Relaxed structures from a DFT study of these cases:
- an O vacancy with added Cl near the interface of amorphous Al2O3 on amorphous InGaZnO4
- an O vacancy near the interface of amorphous Al2O3 on amorphous InGaZnO4

They can include metastable forms and reference structures, such as a clean host or a free molecule. Learned potentials proposed many of the starting structures, and made any amorphous part.

A periodic cell (Al52ClGa20In20O157Zn20, charge +1), relaxed in r2SCAN:
270
Lattice="11 0 0 0 11 0 0 0 25.6374" pbc="T T T"
Ga 8.311 3.719 0.234
O 7.522 9.478 0.223
O 0.279 9.933 0.265
In 2.549 3.923 0.507
O 5.638 7.147 0.646
Zn 6.98 0.278 0.738
Zn 3.534 0.49 0.653
O 9.046 5.321 0.888
In 9.382 9.131 1
Ga 5.717 5.259 1.067
In 10.985 6.154 1.149
In 3.554 7.491 1.121
O 5.807 3.212 1.151
O 1.391 7.738 1.157
O 2.994 2.147 1.582
O 8.991 2.675 1.626
Zn 10.892 2.927 1.615
O 3.875 5.253 1.581
O 3.322 9.786 1.621
O 0.355 0.999 1.758
Zn 1.426 9.66 1.891
O 0.926 4.458 2.136
O 5.846 0.331 2.407
O 8.693 10.671 2.417
O 9.478 7.604 2.476
Ga 5.675 2.156 2.578
Zn 8.393 5.832 2.661
O 6.437 5.565 2.829
Ga 10.262 0.358 3.073
O 4.165 7.594 3.15
Ga 2.631 1.964 3.358
Zn 8.736 2.927 3.529
O 0.266 9.753 3.509
In 4.201 9.82 3.533
Zn 4.402 4.737 3.594
O 0.789 6.728 3.635
O 4.362 2.627 3.808
O 9.529 4.657 3.848
O 6.969 2.35 3.909
Ga 0.939 4.853 3.994
Ga 10.522 8.033 3.954
O 2.772 0.311 4.098
In 7.277 10.923 4.116
Zn 2.601 7.163 4.24
In 6.02 7.197 4.248
O 1.442 2.975 4.317
O 6.003 9.291 4.362
O 9.943 1.486 4.502
O 2.747 5.258 4.63
Zn 1.494 10.192 5.042
O 7.95 6.951 5.062
O 2.847 8.838 5.14
Ga 5.597 2.498 5.392
O 5.17 4.365 5.444
O 8.707 10.05 5.437
In 9.175 5.386 5.73
Zn 0.248 2.815 5.801
O 10.542 8.056 5.781
O 6.458 0.886 5.866
O 0.289 4.954 5.902
O 5.028 6.971 6.092
In 3.101 4.045 6.309
In 9.732 0.482 6.467
In 8.577 8.296 6.641
O 4.204 2.233 6.714
Cl 7.455 3.981 6.841
O 0.831 10.787 6.779
Zn 0.38 6.65 6.903
In 3.862 8.379 6.925
Zn 2.734 0.966 7.188
O 9.934 2.45 7.2
O 1.659 2.733 7.222
Zn 5.545 5.521 7.198
O 4.109 10.411 7.372
O 9.375 6.409 7.589
O 1.757 7.763 7.667
In 6.313 10.88 7.661
O 6.977 8.853 7.809
Ga 0.849 9.389 8.013
O 8.446 0.31 8.172
O 4.1 4.54 8.166
In 8.239 2.382 8.644
Ga 4.461 2.684 8.63
O 6.173 1.913 8.715
O 10.168 9.095 8.729
In 0.297 3.098 8.856
Zn 8.387 5.581 9.12
O 6.252 5.953 9.094
O 4.27 8.283 9.05
O 3.36 1.162 9.177
Ga 3.91 10.191 9.307
O 1.998 9.781 9.437
O 10.982 1.171 9.641
O 9.334 3.9 9.58
Zn 2.307 7.592 9.627
In 6.37 8.139 9.679
O 5.727 10.399 9.821
O 1.72 3.929 10.064
In 9.448 10.877 10.056
Zn 1.697 0.562 10.188
Ga 4.797 5.253 10.156
Ga 10.045 7.906 10.225
O 8.337 7.165 10.314
O 4.594 3.394 10.436
O 0.545 6.912 10.401
Zn 6.158 1.233 10.603
O 8.139 1.447 10.643
O 3.328 6.37 10.684
Ga 2.931 3.05 11.252
O 9.858 9.363 11.397
In 1.21 5.325 11.659
O 2.246 1.438 11.758
In 9.202 2.789 11.845
O 3.45 9.339 11.783
O 5.546 5.908 11.864
Ga 4.312 7.469 11.921
Zn 7.599 6.295 12.039
O 5.967 8.475 11.961
O 5.254 1.197 12.26
O 10.978 3.652 12.281
O 8.182 4.538 12.416
Zn 5.043 10.301 12.431
O 2.859 4.285 12.584
O 10.156 1.017 12.804
Ga 0.979 1.252 13.066
Ga 9.866 8.957 13.207
O 8.37 7.754 13.274
Ga 2.355 9.085 13.295
Zn 4.437 4.937 13.373
O 0.611 8.264 13.445
O 3.355 7.326 13.46
Ga 5.964 2.039 13.691
O 7.827 2.175 13.745
O 0.546 5.625 13.663
Ga 6.753 8.438 13.799
O 1.606 10.728 13.878
O 5.917 3.85 13.988
Al 0.09 3.987 14.095
Al 7.787 4.065 14.071
O 6.296 10.188 14.072
O 1.014 2.499 14.358
Al 0.671 6.985 14.691
O 9.548 9.924 14.711
In 9.346 1.048 14.829
O 9.46 3.774 14.862
O 7.51 5.586 15.04
O 3.196 9.223 15.066
O 5.775 7.603 15.222
O 4.182 5.687 15.325
Al 3.715 7.499 15.302
O 5.352 1.452 15.369
Al 2.023 10.429 15.617
O 2.044 6.773 15.718
O 10.263 7.242 15.696
Al 6.211 10.928 15.677
O 3.111 3.397 15.834
Al 5.87 5.683 15.832
Al 1.454 2.517 16.095
O 0.703 4.267 16.076
Al 2.507 5.048 16.074
Al 8.684 6.496 16.065
O 7.841 0.325 16.234
Al 9.889 8.975 16.222
O 2.293 0.988 16.302
Al 4.63 2.756 16.413
O 8.21 8.235 16.376
O 0.577 9.644 16.356
O 10.57 1.865 16.501
Al 9.844 3.566 16.683
O 5.787 4.089 16.763
O 5.57 9.745 16.798
Al 6.542 8.209 16.943
O 8.951 5.137 17.203
O 8.103 2.804 17.261
O 4 7.662 17.294
O 6.667 6.379 17.377
Al 7.305 4.318 17.636
O 2.8 10.17 17.711
Al 7.912 1.151 17.793
O 2.554 5.214 17.848
O 4.331 1.933 17.928
Al 4.246 9.3 17.866
Al 2.677 1.052 18.141
O 1.577 2.576 18.056
Al 1.071 9.59 18.06
Al 2.768 6.877 18.333
O 10.181 9.09 18.431
O 10.353 3.512 18.502
Al 10.911 1.779 18.62
Al 1.185 4.304 18.631
O 1.402 7.954 18.568
O 6.503 0.526 18.663
O 6.758 8.494 18.724
O 0.898 0.194 18.817
O 9.345 0.799 18.752
O 0.146 5.748 18.88
Al 9.484 5.048 19.207
Al 7.224 6.78 19.157
O 7.485 4.745 19.343
O 8.967 6.841 19.319
Al 10.722 7.434 19.251
Al 5.135 1.514 19.476
Al 9.496 10.273 19.62
O 4.579 9.344 19.654
Al 6.403 9.964 19.805
O 3.363 0.896 19.892
O 3.481 6.743 19.949
O 1.898 4.238 20.336
O 0.463 1.908 20.433
O 5.971 6.393 20.365
O 5.99 2.808 20.457
O 8.022 10.153 20.51
Al 0.99 0.194 20.701
Al 6.162 4.626 20.79
Al 4.862 7.763 20.76
O 2.095 9.761 20.848
O 5.588 0.353 20.894
O 9.78 4.716 20.94
O 0.119 7.487 20.986
O 10.476 10.322 21.045
Al 3.778 10.48 20.953
Al 2.959 5.475 21.054
Al 1.308 2.996 21.466
O 6.216 8.781 21.484
O 4.386 4.579 21.642
Al 6.586 1.664 21.817
Al 0.064 5.789 21.809
Al 1.681 8.174 21.764
O 3.622 8.231 22.022
O 1.832 6.284 22.148
Al 7.613 9.613 22.144
O 8.258 2.319 22.219
O 7.202 4.843 22.304
Al 8.879 4.162 22.369
O 0.994 0.47 22.516
O 2.696 2.454 22.506
O 0.452 3.979 22.624
Al 10.624 10.226 22.849
O 3.878 10.932 22.769
Al 4.136 3.383 22.925
O 7.01 0.101 23.031
O 9.08 9.065 22.993
O 5.597 2.394 23.137
O 9.812 5.935 23.106
Al 2.465 0.847 23.296
O 0.799 8.869 23.277
O 5.04 6.428 23.618
Al 4.138 7.885 23.648
Al 6.596 5.752 23.705
Al 8.68 1.671 23.834
Al 9.287 7.45 23.777
Al 5.36 10.816 23.757
O 9.993 0.508 24.178
O 9.315 3.51 24.156
O 7.584 7.16 24.218
Al 0.097 3.96 24.315
O 5.336 9.111 24.265
O 4.058 3.516 24.697
O 2.83 8 24.797
O 2.124 0.531 24.955
Al 5.696 2.624 25.017
Al 1.054 8.413 25.017
O 6.698 4.601 25.096
O 5.194 0.797 25.249
O 7.498 1.946 25.161
O 1.045 5.156 25.192
O 10.291 7.688 25.225
Al 6.526 8.201 25.208
O 0.541 2.591 25.345
Al 0.426 0.763 25.501

A periodic cell (Al52ClGa20In20O157Zn20, charge +1), relaxed in r2SCAN:
270
Lattice="11 0 0 0 11 0 0 0 25.6374" pbc="T T T"
O 7.57 9.482 0.204
O 0.269 9.922 0.233
Ga 8.297 3.736 0.265
In 2.573 3.953 0.467
Zn 3.543 0.536 0.649
O 5.704 7.2 0.649
Zn 6.933 0.247 0.661
Ga 5.685 5.31 1.044
O 8.985 5.327 1.001
In 9.404 9.086 1.031
In 10.956 6.145 1.128
In 3.574 7.52 1.06
O 1.385 7.722 1.126
O 5.848 3.235 1.163
O 3.836 5.392 1.299
O 3.099 2.208 1.618
O 9.07 2.675 1.596
Zn 10.972 2.904 1.612
O 3.311 9.822 1.579
O 0.397 0.98 1.727
Zn 1.439 9.637 1.841
O 0.922 4.477 2.159
O 5.791 0.271 2.329
O 8.764 10.603 2.44
Ga 5.768 2.103 2.541
O 9.61 7.531 2.52
O 6.4 5.596 2.838
Zn 8.43 5.799 2.82
Ga 10.334 0.321 3.053
O 4.281 7.718 3.075
Ga 2.842 2.039 3.406
Zn 8.814 2.889 3.487
O 0.343 9.731 3.482
In 4.23 9.904 3.464
O 1.025 6.724 3.723
O 7.143 2.049 3.79
O 4.599 2.688 3.885
Zn 5.012 4.693 3.948
Ga 1.314 4.878 3.943
Ga 10.689 7.979 3.968
In 7.357 10.894 4.108
O 2.881 0.391 4.162
O 9.335 4.593 4.168
O 1.635 3.01 4.347
Zn 2.861 7.118 4.251
In 6.005 7.364 4.26
O 10.081 1.478 4.47
O 3.209 5.183 4.513
O 5.954 9.426 4.5
Zn 1.53 10.254 5.004
O 7.854 6.981 5.063
O 2.86 8.871 5.053
O 6.293 4.213 5.432
Ga 5.796 2.419 5.459
O 8.733 10.022 5.459
Zn 0.09 2.928 5.636
In 8.232 5.067 5.838
O 10.586 8.079 5.777
O 0.823 4.865 5.867
O 6.689 0.913 5.97
O 4.901 6.927 6.064
In 2.787 3.979 6.274
In 9.72 0.516 6.446
O 4.226 2.342 6.573
In 8.642 8.241 6.649
Zn 0.288 6.503 6.686
O 0.742 10.712 6.712
In 3.734 8.427 6.871
O 9.688 2.584 7.041
Zn 2.779 0.957 7.068
O 1.493 2.458 7.104
O 9.39 6.171 7.347
O 4.118 10.472 7.281
Zn 5.136 5.853 7.588
O 1.691 7.682 7.59
In 6.34 10.799 7.653
O 6.989 8.772 7.828
Ga 0.75 9.285 7.897
O 3.845 4.494 7.985
Cl 7.101 4.489 8.082
O 8.46 0.273 8.175
Ga 4.457 2.738 8.516
In 8.204 2.341 8.618
O 6.108 1.82 8.661
O 10.077 8.977 8.655
In 0.331 2.974 8.781
O 4.115 8.37 8.966
O 3.319 1.204 9.132
Zn 8.978 5.513 9.158
Ga 3.831 10.255 9.204
O 1.906 9.763 9.332
O 5.668 6.243 9.411
O 10.935 1.07 9.533
O 9.525 3.722 9.643
Zn 2.251 7.571 9.551
In 6.239 8.21 9.717
O 5.653 10.377 9.802
O 1.719 3.838 10.021
In 9.388 10.849 10.045
Zn 1.625 0.48 10.153
O 8.341 7.013 10.245
Ga 10.001 7.88 10.207
O 4.582 3.416 10.338
O 0.449 6.804 10.305
Zn 6.1 1.234 10.563
O 8.088 1.44 10.626
Ga 4.632 5.261 10.562
O 3.151 6.447 10.835
Ga 2.933 2.924 11.15
O 9.806 9.331 11.364
In 1.244 5.284 11.61
O 2.194 1.356 11.715
In 9.201 2.795 11.801
O 3.381 9.371 11.843
Zn 7.537 6.271 11.997
Ga 4.212 7.533 12.028
O 5.894 8.497 11.966
O 5.427 5.946 12.14
O 5.218 1.228 12.239
O 10.95 3.696 12.281
O 2.954 4.215 12.439
O 8.109 4.509 12.377
Zn 4.974 10.34 12.443
O 10.143 1.032 12.771
Ga 0.961 1.253 13.068
O 8.304 7.749 13.224
Ga 9.812 8.92 13.178
Ga 2.29 9.12 13.348
O 0.561 8.257 13.421
Zn 4.34 4.86 13.532
O 3.246 7.368 13.548
Ga 5.957 2.021 13.691
O 7.818 2.17 13.745
O 0.706 5.594 13.667
Ga 6.699 8.44 13.785
O 1.539 10.744 13.935
O 5.895 3.817 14.03
Al 0.085 4.005 14.076
Al 7.759 4.065 14.057
O 6.257 10.199 14.065
O 1.029 2.529 14.331
Al 0.686 6.98 14.667
O 9.508 9.919 14.661
In 9.325 1.043 14.806
O 9.45 3.827 14.834
O 7.474 5.592 15.027
O 3.169 9.263 15.112
O 5.749 7.619 15.231
O 5.325 1.449 15.373
O 4.141 5.713 15.364
Al 3.668 7.532 15.355
O 10.232 7.234 15.615
Al 1.992 10.449 15.672
Al 6.188 10.931 15.677
O 3.092 3.424 15.822
Al 5.846 5.709 15.844
O 1.997 6.804 15.789
Al 8.665 6.49 16.039
Al 1.428 2.533 16.084
O 0.679 4.276 16.089
Al 2.463 5.067 16.102
O 7.827 0.315 16.223
Al 9.865 8.968 16.152
O 2.277 1.018 16.312
Al 4.612 2.77 16.41
O 8.205 8.233 16.369
O 0.522 9.657 16.373
O 10.548 1.88 16.453
Al 9.828 3.58 16.663
O 5.761 4.108 16.773
O 5.55 9.753 16.803
Al 6.535 8.225 16.946
O 8.085 2.808 17.229
O 8.931 5.147 17.19
O 3.978 7.675 17.306
O 6.65 6.399 17.377
Al 7.291 4.32 17.627
O 2.755 10.179 17.7
Al 7.899 1.157 17.775
O 4.308 1.952 17.928
O 2.539 5.216 17.87
Al 4.212 9.32 17.859
Al 2.652 1.072 18.148
O 1.547 2.591 18.059
Al 1.02 9.593 18.084
Al 2.743 6.885 18.34
O 10.322 3.516 18.492
O 10.175 9.096 18.488
O 6.487 0.541 18.647
Al 10.892 1.796 18.64
Al 1.161 4.314 18.637
O 1.384 7.961 18.58
O 9.331 0.813 18.742
O 6.759 8.511 18.722
O 0.877 0.213 18.823
O 0.122 5.756 18.869
Al 9.464 5.053 19.207
Al 7.213 6.794 19.151
O 7.477 4.746 19.333
O 8.951 6.843 19.329
Al 10.701 7.441 19.264
Al 5.123 1.524 19.47
O 4.564 9.355 19.639
Al 9.481 10.295 19.631
Al 6.39 9.979 19.796
O 3.347 0.9 19.888
O 3.469 6.751 19.951
O 1.877 4.255 20.342
O 0.446 1.922 20.441
O 5.991 2.814 20.445
O 5.959 6.399 20.353
O 8.003 10.184 20.508
Al 0.975 0.206 20.708
Al 4.854 7.772 20.746
Al 6.158 4.632 20.779
O 2.072 9.768 20.838
O 5.578 0.363 20.883
O 9.781 4.715 20.934
Al 3.761 10.479 20.946
O 0.11 7.483 20.993
Al 2.955 5.483 21.057
O 10.455 10.352 21.057
Al 1.3 3.006 21.467
O 6.209 8.79 21.466
O 4.384 4.581 21.631
Al 6.601 1.67 21.802
Al 0.065 5.788 21.808
Al 1.669 8.18 21.761
O 3.618 8.262 22.003
Al 7.602 9.624 22.135
O 8.267 2.341 22.224
O 1.832 6.293 22.154
O 7.194 4.857 22.291
Al 8.875 4.19 22.373
O 0.993 0.475 22.522
O 2.693 2.458 22.488
O 0.446 3.985 22.628
O 3.869 10.942 22.755
Al 4.144 3.37 22.901
Al 10.61 10.239 22.852
O 7.009 0.116 23.014
O 9.069 9.079 22.983
O 5.612 2.397 23.116
O 9.796 5.938 23.09
Al 2.465 0.858 23.294
O 0.773 8.867 23.265
O 5.031 6.456 23.604
Al 4.146 7.924 23.628
Al 6.582 5.765 23.691
Al 5.357 10.844 23.729
Al 8.687 1.7 23.841
Al 9.283 7.462 23.752
O 9.995 0.528 24.173
O 9.312 3.531 24.178
O 7.584 7.167 24.183
O 5.359 9.139 24.243
Al 0.093 3.944 24.315
O 4.061 3.483 24.669
O 2.829 8.061 24.761
O 2.136 0.541 24.954
Al 5.712 2.655 25.006
Al 1.046 8.409 25
O 6.684 4.608 25.077
O 5.198 0.82 25.222
O 7.501 1.958 25.166
O 1.005 5.155 25.192
O 10.272 7.672 25.218
Al 6.555 8.225 25.181
O 0.579 2.587 25.333
Al 0.431 0.752 25.485

A periodic cell (Al52ClGa20In20O157Zn20, charge +2, net moment 1 μB), relaxed in r2SCAN:
270
Lattice="11 0 0 0 11 0 0 0 25.6374" pbc="T T T"
Ga 8.309 3.725 0.234
O 7.521 9.483 0.223
O 0.276 9.938 0.264
In 2.553 3.927 0.51
O 5.639 7.149 0.644
Zn 6.986 0.284 0.736
Zn 3.535 0.499 0.655
O 9.05 5.324 0.893
In 9.381 9.136 0.996
O 5.811 3.219 1.15
Ga 5.714 5.263 1.066
In 3.556 7.499 1.116
In 10.987 6.158 1.164
O 1.392 7.743 1.162
O 2.992 2.154 1.589
O 8.989 2.675 1.622
Zn 10.888 2.933 1.607
O 3.873 5.261 1.584
O 3.316 9.796 1.62
O 0.361 1.006 1.759
Zn 1.421 9.667 1.889
O 0.927 4.449 2.158
O 5.837 0.335 2.403
O 8.688 10.686 2.411
O 9.465 7.617 2.48
Ga 5.676 2.161 2.573
Zn 8.385 5.842 2.657
O 6.426 5.569 2.837
Ga 10.258 0.37 3.064
O 4.167 7.612 3.146
Ga 2.635 1.976 3.365
Zn 8.727 2.936 3.519
O 0.257 9.763 3.509
In 4.199 9.836 3.527
Zn 4.405 4.754 3.596
O 0.769 6.737 3.637
O 4.368 2.64 3.804
O 9.515 4.661 3.846
O 6.97 2.342 3.909
Ga 0.951 4.865 4.002
Ga 10.506 8.048 3.957
O 2.775 0.325 4.109
In 7.267 10.933 4.103
Zn 2.586 7.189 4.21
In 6.022 7.216 4.238
O 1.508 3.001 4.392
O 5.992 9.307 4.38
O 9.967 1.507 4.496
O 2.754 5.296 4.632
Zn 1.488 10.205 5.03
O 7.956 6.965 5.053
O 2.835 8.848 5.135
Ga 5.577 2.494 5.388
O 8.7 10.055 5.418
O 5.15 4.356 5.464
In 9.163 5.388 5.722
Zn 0.242 2.832 5.821
O 10.547 8.085 5.791
O 6.444 0.894 5.866
O 0.283 4.959 5.897
O 5.053 6.983 6.093
In 3.068 4.036 6.287
In 9.724 0.493 6.433
In 8.572 8.302 6.628
O 4.163 2.225 6.707
Cl 7.449 3.987 6.845
O 0.834 10.805 6.783
Zn 0.377 6.654 6.884
In 3.856 8.374 6.904
Zn 2.696 0.965 7.184
O 9.923 2.446 7.211
Zn 5.522 5.508 7.18
O 1.637 2.767 7.281
O 4.096 10.404 7.37
O 9.373 6.405 7.585
In 6.29 10.868 7.64
O 1.756 7.759 7.658
O 6.981 8.855 7.811
Ga 0.845 9.379 7.985
O 8.432 0.301 8.135
O 4.075 4.54 8.179
In 8.211 2.362 8.625
Ga 4.429 2.676 8.613
O 6.143 1.904 8.704
O 10.168 9.084 8.72
In 0.258 3.113 8.881
O 4.25 8.269 9.048
Zn 8.377 5.568 9.099
O 6.239 5.952 9.082
O 3.334 1.158 9.178
Ga 3.889 10.188 9.292
O 1.978 9.787 9.429
O 9.282 3.868 9.607
Zn 2.319 7.615 9.614
O 10.931 1.207 9.722
In 6.359 8.128 9.66
O 5.7 10.381 9.815
In 9.43 10.832 9.987
Ga 4.784 5.238 10.12
Zn 1.663 0.57 10.173
O 1.626 3.902 10.2
Ga 10.047 7.895 10.22
O 8.342 7.147 10.306
O 4.569 3.384 10.434
O 0.568 6.935 10.408
Zn 6.105 1.21 10.576
O 8.091 1.368 10.62
O 3.312 6.357 10.697
Ga 2.936 3.029 11.282
O 9.856 9.361 11.385
In 1.354 5.444 11.689
O 2.229 1.422 11.763
In 9.112 2.667 11.848
O 5.561 5.892 11.838
O 3.454 9.322 11.79
Ga 4.33 7.468 11.917
Zn 7.6 6.298 12.021
O 5.977 8.464 11.963
O 5.245 1.192 12.259
O 10.783 3.797 12.329
O 8.298 4.557 12.435
Zn 5.053 10.291 12.425
O 2.873 4.266 12.621
O 10.194 1.05 12.821
Ga 1.021 1.191 13.11
Ga 9.867 8.938 13.189
O 8.375 7.741 13.266
Ga 2.368 9.067 13.302
Zn 4.465 4.944 13.372
O 3.359 7.285 13.446
O 0.619 8.255 13.436
O 0.546 5.637 13.643
Ga 5.977 2.034 13.676
O 7.853 2.17 13.716
Ga 6.767 8.438 13.804
O 5.97 3.853 13.922
O 1.624 10.696 13.921
Al 7.816 4.075 14.089
O 6.31 10.19 14.067
Al 0.091 4.039 14.211
O 1.035 2.547 14.291
Al 0.675 6.994 14.698
O 9.559 9.912 14.693
In 9.355 1.025 14.84
O 9.449 3.784 14.899
O 7.518 5.596 15.035
O 3.225 9.201 15.052
O 5.784 7.603 15.222
O 4.205 5.677 15.321
Al 3.736 7.486 15.299
O 5.374 1.463 15.358
O 2.06 6.763 15.699
O 10.264 7.227 15.698
Al 2.065 10.397 15.668
Al 6.216 10.927 15.674
O 3.125 3.393 15.823
Al 5.887 5.698 15.843
O 0.725 4.282 16.027
Al 1.463 2.521 16.07
Al 2.535 5.046 16.071
Al 8.68 6.493 16.09
O 7.848 0.321 16.231
Al 9.897 8.967 16.213
O 2.295 0.994 16.281
Al 4.64 2.752 16.414
O 8.217 8.241 16.372
O 0.582 9.625 16.356
O 10.582 1.874 16.456
Al 9.8 3.533 16.715
O 5.802 4.087 16.744
O 5.571 9.745 16.793
Al 6.553 8.218 16.95
O 8.944 5.122 17.213
O 8.097 2.788 17.272
O 4.008 7.651 17.291
O 6.685 6.384 17.376
Al 7.3 4.307 17.654
O 2.797 10.157 17.654
Al 7.914 1.132 17.803
O 2.556 5.21 17.842
O 4.336 1.928 17.922
Al 4.248 9.293 17.864
O 1.575 2.583 18.037
Al 2.676 1.055 18.133
Al 1.063 9.579 18.068
Al 2.779 6.87 18.34
O 10.193 9.086 18.44
O 10.352 3.497 18.501
Al 10.928 1.776 18.646
Al 1.197 4.302 18.645
O 1.412 7.945 18.565
O 6.503 0.517 18.66
O 9.365 0.787 18.738
O 6.768 8.496 18.726
O 0.922 0.197 18.808
O 0.146 5.737 18.869
Al 9.486 5.044 19.217
Al 7.23 6.783 19.168
O 8.974 6.838 19.316
Al 10.731 7.425 19.255
O 7.487 4.741 19.352
Al 5.136 1.508 19.478
O 4.575 9.338 19.645
Al 9.498 10.266 19.627
Al 6.402 9.958 19.815
O 3.365 0.882 19.876
O 3.486 6.734 19.954
O 1.904 4.236 20.341
O 0.478 1.907 20.433
O 5.973 6.39 20.365
O 5.991 2.803 20.453
O 8.024 10.162 20.513
Al 1.002 0.189 20.705
Al 6.159 4.622 20.8
Al 4.864 7.759 20.765
O 2.097 9.755 20.839
O 5.585 0.348 20.891
O 9.789 4.71 20.945
O 0.127 7.478 20.986
O 10.484 10.323 21.042
Al 3.781 10.473 20.956
Al 2.964 5.474 21.067
Al 1.314 2.995 21.478
O 6.221 8.782 21.471
O 4.391 4.575 21.645
Al 6.588 1.66 21.821
Al 0.071 5.785 21.823
Al 1.684 8.173 21.77
O 3.626 8.238 22.02
Al 7.614 9.614 22.148
O 8.26 2.32 22.219
O 1.839 6.285 22.157
O 7.203 4.846 22.305
Al 8.877 4.164 22.373
O 1.002 0.471 22.514
O 2.703 2.452 22.506
O 0.464 3.985 22.632
O 3.879 10.931 22.768
Al 4.139 3.383 22.93
Al 10.626 10.229 22.85
O 7.005 0.1 23.027
O 9.084 9.066 22.991
O 5.6 2.395 23.137
O 9.814 5.935 23.11
Al 2.47 0.847 23.299
O 0.801 8.87 23.276
O 5.04 6.43 23.607
Al 4.138 7.887 23.649
Al 6.597 5.757 23.706
Al 8.686 1.679 23.836
Al 9.289 7.452 23.78
Al 5.359 10.817 23.762
O 9.998 0.512 24.174
O 9.318 3.514 24.156
O 7.585 7.166 24.216
Al 0.098 3.968 24.322
O 5.338 9.112 24.263
O 4.061 3.518 24.701
O 2.829 8.002 24.795
O 2.126 0.535 24.958
Al 5.699 2.626 25.017
Al 1.053 8.415 25.019
O 6.701 4.607 25.097
O 7.5 1.949 25.159
O 1.043 5.159 25.208
O 10.293 7.689 25.228
Al 6.528 8.206 25.209
O 5.194 0.802 25.251
O 0.543 2.595 25.345
Al 0.428 0.767 25.501
